Relaxed structures: P41212 SiO2(100) on I4/mmm Ba2ZnN2(001)

3 cells of SiO2(100) on 6 of Ba2ZnN2(001), with [011] along [010]; the film is strained by +3.5% and −2.1% in the plane and −0.2% along its normal. The learned potential PET-MAD placed the film on the substrate, for up to three pairs of terminations. DFT then relaxed up to 6 Å on each side of the interface, with the rest of the substrate held and the rest of the film rigid, and the same atoms of each slab alone.

The interface (48 Ba, 48 N, 96 O, 48 Si and 24 Zn atoms), relaxed in r2SCAN+rVV10:
264
Lattice="8.2916 0 0 0 12.4373 0 0 0 57.6" pbc="T T F"
Ba 0.011 4.144 7.007
Ba 4.156 4.144 7.007
Ba 0.011 8.29 7.007
Ba 4.156 8.29 7.007
Ba 0.011 12.436 7.007
Ba 4.156 12.436 7.007
N 2.083 2.071 7.394
N 6.229 2.071 7.394
N 2.083 6.216 7.394
N 6.229 6.216 7.394
N 2.083 10.362 7.394
N 6.229 10.362 7.394
Zn 2.076 2.073 9.2
Zn 6.222 2.073 9.2
Zn 2.076 6.219 9.2
Zn 6.222 6.219 9.2
Zn 2.076 10.364 9.2
Zn 6.222 10.364 9.2
N 2.069 2.079 11.017
N 6.215 2.079 11.017
N 2.069 6.224 11.017
N 6.215 6.224 11.017
N 2.069 10.37 11.017
N 6.215 10.37 11.017
Ba 4.143 -0.001 11.158
Ba 8.289 -0.001 11.158
Ba 4.143 4.145 11.158
Ba 8.289 4.145 11.158
Ba 4.143 8.291 11.158
Ba 8.289 8.291 11.158
Ba 2.073 2.073 13.591
Ba 6.219 2.073 13.591
Ba 2.073 6.219 13.591
Ba 6.219 6.219 13.591
Ba 2.073 10.364 13.591
Ba 6.219 10.364 13.591
N 0 0 13.773
N 4.146 0 13.773
N 0 4.146 13.773
N 4.146 4.146 13.773
N 0 8.291 13.773
N 4.146 8.291 13.773
Zn 0 0 15.597
Zn 4.146 0 15.597
Zn 0 4.146 15.597
Zn 4.146 4.146 15.597
Zn 0 8.291 15.597
Zn 4.146 8.291 15.597
N 0 0 17.422
N 4.146 0 17.422
N 0 4.146 17.422
N 4.146 4.146 17.422
N 0 8.291 17.422
N 4.146 8.291 17.422
Ba 2.073 2.073 17.603
Ba 6.219 2.073 17.603
Ba 2.073 6.219 17.603
Ba 6.219 6.219 17.603
Ba 2.073 10.364 17.603
Ba 6.219 10.364 17.603
Ba 0 0 20.049
Ba 4.146 0 20.049
Ba 0 4.146 20.049
Ba 4.146 4.146 20.049
Ba 0 8.292 20.049
Ba 4.146 8.292 20.049
N 2.073 2.073 20.23
N 6.219 2.073 20.23
N 2.073 6.219 20.23
N 6.219 6.219 20.23
N 2.073 10.364 20.23
N 6.219 10.364 20.23
Zn 2.073 2.073 22.055
Zn 6.219 2.073 22.055
Zn 2.073 6.219 22.055
Zn 6.219 6.219 22.055
Zn 2.073 10.364 22.055
Zn 6.219 10.364 22.055
N 2.073 2.073 23.879
N 6.219 2.073 23.879
N 2.073 6.219 23.879
N 6.219 6.219 23.879
N 2.073 10.364 23.879
N 6.219 10.364 23.879
Ba 0 0 24.06
Ba 4.146 0 24.06
Ba 0 4.146 24.06
Ba 4.146 4.146 24.06
Ba 0 8.291 24.06
Ba 4.146 8.291 24.06
Ba 1.846 2.086 26.437
Ba 2.148 6.339 26.509
N 0.068 8.264 26.465
Ba 6.32 10.285 26.487
Ba 6.294 2.079 26.563
Ba 6.161 6.315 26.58
Ba 2.272 10.157 26.63
N 8.27 0.204 26.743
N 4.154 4.377 26.701
N 4.272 12.099 26.665
N 8.271 3.979 26.815
N 4.264 8.263 27.327
Zn 3.905 0.55 28.17
Zn 3.897 3.484 28.243
Zn 0.207 11.679 28.249
Zn 0.011 5.038 28.271
Zn 0.055 8.359 28.398
Zn 4.739 8.416 29.052
N 3.434 1.966 29.217
N 0.162 6.551 29.26
N 0.143 10.131 29.257
Ba 0.868 2.429 30.111
Ba 2.565 6.577 30.223
Ba 6.099 11.123 30.195
N 5.066 8.507 30.883
N 7.899 0.329 31.077
N 2.478 4.265 31.102
Ba 1.553 10.734 31.398
Ba 7.203 6.585 31.493
Ba 4.519 2.481 31.559
O 6.711 3.984 31.988
O 3.815 12.337 31.978
O 1.023 8.143 32.14
Si 4.625 8.547 32.487
Si 7.444 0.298 32.655
Si 1.975 4.331 32.659
O 3.447 7.448 32.847
O 6.198 11.634 32.898
O 0.765 3.235 32.961
O 4.126 9.998 33.099
Si 7.45 3.264 33.209
Si 4.582 11.583 33.154
O 1.45 5.802 33.259
Si 1.868 7.396 33.272
O 6.935 1.707 33.365
O 5.859 8.053 33.5
O 3.184 3.756 33.64
O 0.35 12.054 33.6
O 7.214 3.993 34.643
O 4.352 12.185 34.644
O 1.716 8.036 34.751
Si 6.297 7.979 35.068
Si 3.59 3.756 35.194
O 7.565 8.962 35.245
Si 0.793 12.061 35.151
O 1.995 0.682 35.329
O 4.793 4.806 35.367
O 6.778 6.468 35.432
O 1.302 10.564 35.538
O 4.075 2.253 35.572
Si 3.569 0.715 35.663
Si 6.372 4.911 35.651
Si 0.827 9.017 35.674
O 7.856 0.142 36.048
O 5.108 8.477 36.035
O 2.343 4.293 36.053
O 3.789 0.187 37.167
O 6.618 4.394 37.161
O 1.008 8.501 37.191
Si 7.415 0.285 37.589
Si 1.887 4.431 37.589
Si 4.651 8.577 37.589
O 0.668 3.41 37.814
O 3.432 7.555 37.814
O 6.196 11.701 37.814
O 6.939 1.802 37.922
O 1.412 5.948 37.922
O 4.175 10.094 37.922
Si 7.387 3.348 38.126
Si 1.86 7.494 38.126
Si 4.623 11.64 38.126
O 3.106 3.926 38.518
O 5.87 8.072 38.518
O 0.342 12.217 38.518
O 7.141 3.838 39.644
O 1.613 7.984 39.644
O 4.377 12.129 39.644
Si 3.55 3.782 40.061
Si 6.314 7.928 40.061
Si 0.786 12.074 40.061
O 2.002 0.661 40.286
O 4.766 4.807 40.286
O 7.53 8.953 40.286
O 4.026 2.265 40.395
O 6.79 6.41 40.395
O 1.262 10.556 40.395
Si 3.575 0.72 40.599
Si 6.338 4.866 40.599
Si 0.811 9.012 40.599
O 7.859 0.142 40.99
O 2.331 4.288 40.99
O 5.095 8.434 40.99
O 3.821 0.229 42.117
O 6.585 4.375 42.117
O 1.057 8.521 42.117
Si 7.415 0.285 42.533
Si 1.887 4.431 42.533
Si 4.651 8.577 42.533
O 0.668 3.41 42.758
O 3.432 7.555 42.758
O 6.196 11.701 42.758
O 6.939 1.802 42.866
O 1.412 5.948 42.866
O 4.175 10.094 42.866
Si 7.387 3.348 43.071
Si 1.86 7.494 43.071
Si 4.623 11.64 43.071
O 3.106 3.926 43.462
O 5.87 8.072 43.462
O 0.342 12.217 43.462
O 7.141 3.838 44.589
O 1.613 7.984 44.589
O 4.377 12.129 44.589
Si 3.55 3.782 45.005
Si 6.314 7.928 45.005
Si 0.786 12.074 45.005
O 2.002 0.661 45.23
O 4.766 4.807 45.23
O 7.53 8.953 45.23
O 4.026 2.265 45.339
O 6.79 6.41 45.339
O 1.262 10.556 45.339
Si 3.575 0.72 45.543
Si 6.338 4.866 45.543
Si 0.811 9.012 45.543
O 7.859 0.142 45.934
O 2.331 4.288 45.934
O 5.095 8.434 45.934
O 3.852 0.291 47.079
O 6.616 4.437 47.079
O 1.088 8.582 47.079
Si 7.442 0.332 47.482
Si 1.915 4.477 47.482
Si 4.678 8.623 47.482
O 6.905 1.849 47.671
O 1.377 5.995 47.671
O 4.141 10.141 47.671
O 0.693 3.458 47.793
O 3.457 7.604 47.793
O 6.221 11.75 47.793
Si 7.401 3.341 47.979
Si 1.873 7.487 47.979
Si 4.637 11.632 47.979
O 0.425 0.006 48.414
O 3.188 4.152 48.414
O 5.952 8.298 48.414
O 6.914 3.729 49.503
O 1.386 7.875 49.503
O 4.15 12.021 49.503
Si 3.218 0.751 49.997
O 3.784 2.201 49.999
Si 3.159 3.797 50.041
Si 5.982 4.897 49.997
O 6.548 6.346 49.999
Si 5.923 7.943 50.041
Si 0.454 9.043 49.997
O 1.02 10.492 49.999
Si 0.395 12.089 50.041
O 1.804 0.428 50.565
O 4.568 4.574 50.565
O 7.332 8.72 50.565
O 1.854 4.017 50.791
O 4.618 8.162 50.791
O 7.382 12.308 50.791

The strained slab of P41212 SiO2(100) alone (96 O and 48 Si atoms), relaxed in r2SCAN+rVV10:
144
Lattice="8.2916 0 0 0 12.4373 0 0 0 32" pbc="T T F"
O 3.285 12.169 6.846
O 6.072 0.05 6.933
O 6.047 3.826 6.855
O 0.538 4.19 6.931
O 0.503 7.963 6.86
O 3.288 8.339 6.931
Si 7.432 0.479 7.548
Si 7.376 3.562 7.546
Si 1.897 4.621 7.546
Si 1.837 7.703 7.546
Si 4.648 8.778 7.539
Si 4.608 11.872 7.536
O 7.893 1.954 7.644
O 2.357 6.097 7.636
O 5.1 10.256 7.614
O 2.932 3.586 8.132
O 5.687 7.749 8.127
O 0.173 11.877 8.132
O 7.519 4.007 9.144
O 1.982 8.147 9.144
O 4.752 12.293 9.141
O 2.173 0.532 9.641
Si 3.675 3.694 9.601
O 4.936 4.677 9.638
Si 6.433 7.846 9.596
O 7.696 8.829 9.639
Si 0.911 11.986 9.603
Si 3.723 0.66 10.083
O 4.112 2.231 10.074
Si 6.486 4.809 10.083
O 6.87 6.382 10.066
Si 0.954 8.952 10.086
O 1.348 10.522 10.076
O 8.019 0.189 10.508
O 2.493 4.335 10.509
O 5.253 8.484 10.508
O 3.877 0.132 11.604
O 6.642 4.281 11.604
O 1.109 8.422 11.606
Si 7.528 0.265 12.044
Si 2 4.41 12.044
Si 4.764 8.556 12.044
O 0.781 3.389 12.27
O 3.545 7.535 12.27
O 6.309 11.681 12.27
O 7.052 1.782 12.378
O 1.524 5.928 12.378
O 4.288 10.073 12.378
Si 7.5 3.328 12.582
Si 1.972 7.474 12.582
Si 4.736 11.619 12.582
O 3.219 3.905 12.974
O 5.982 8.051 12.974
O 0.455 12.197 12.974
O 7.253 3.817 14.1
O 1.726 7.963 14.1
O 4.49 12.109 14.1
Si 3.663 3.762 14.517
Si 6.427 7.907 14.517
Si 0.899 12.053 14.517
O 2.115 0.641 14.742
O 4.879 4.787 14.742
O 7.643 8.932 14.742
O 4.139 2.244 14.851
O 6.903 6.39 14.851
O 1.375 10.536 14.851
Si 3.687 0.7 15.054
Si 6.451 4.846 15.054
Si 0.923 8.991 15.054
O 7.971 0.122 15.445
O 2.444 4.267 15.445
O 5.207 8.413 15.445
O 3.933 0.209 16.572
O 6.697 4.355 16.572
O 1.17 8.501 16.572
Si 7.528 0.265 16.989
Si 2 4.41 16.989
Si 4.764 8.556 16.989
O 0.781 3.389 17.214
O 3.545 7.535 17.214
O 6.309 11.681 17.214
O 7.052 1.782 17.322
O 1.524 5.928 17.322
O 4.288 10.073 17.322
Si 7.5 3.328 17.526
Si 1.972 7.474 17.526
Si 4.736 11.619 17.526
O 3.219 3.905 17.918
O 5.982 8.051 17.918
O 0.455 12.197 17.918
O 7.253 3.817 19.044
O 1.726 7.963 19.044
O 4.49 12.109 19.044
Si 3.663 3.762 19.461
Si 6.427 7.907 19.461
Si 0.899 12.053 19.461
O 2.115 0.641 19.686
O 4.879 4.787 19.686
O 7.643 8.932 19.686
O 4.139 2.244 19.795
O 6.903 6.39 19.795
O 1.375 10.536 19.795
Si 3.687 0.7 19.998
Si 6.451 4.846 19.998
Si 0.923 8.991 19.998
O 7.971 0.122 20.39
O 2.444 4.267 20.39
O 5.207 8.413 20.39
O 3.965 0.271 21.535
O 6.729 4.416 21.535
O 1.201 8.562 21.535
Si 7.555 0.311 21.938
Si 2.027 4.457 21.938
Si 4.791 8.603 21.938
O 7.017 1.829 22.127
O 1.49 5.975 22.127
O 4.254 10.121 22.127
O 0.806 3.438 22.249
O 3.57 7.584 22.249
O 6.333 11.73 22.249
Si 7.513 3.32 22.434
Si 1.986 7.466 22.434
Si 4.75 11.612 22.434
O 3.301 4.132 22.869
O 6.065 8.277 22.869
O 0.537 12.423 22.869
O 7.027 3.709 23.959
O 1.499 7.855 23.959
O 4.263 12.001 23.959
Si 3.331 0.731 24.453
O 3.897 2.18 24.454
Si 3.272 3.777 24.497
Si 6.095 4.877 24.453
O 6.661 6.326 24.454
Si 6.036 7.923 24.497
Si 0.567 9.023 24.453
O 1.133 10.472 24.454
Si 0.508 12.068 24.497
O 1.917 0.408 25.021
O 4.681 4.553 25.021
O 7.444 8.699 25.021
O 1.967 3.996 25.247
O 4.731 8.142 25.247
O 7.495 12.288 25.247
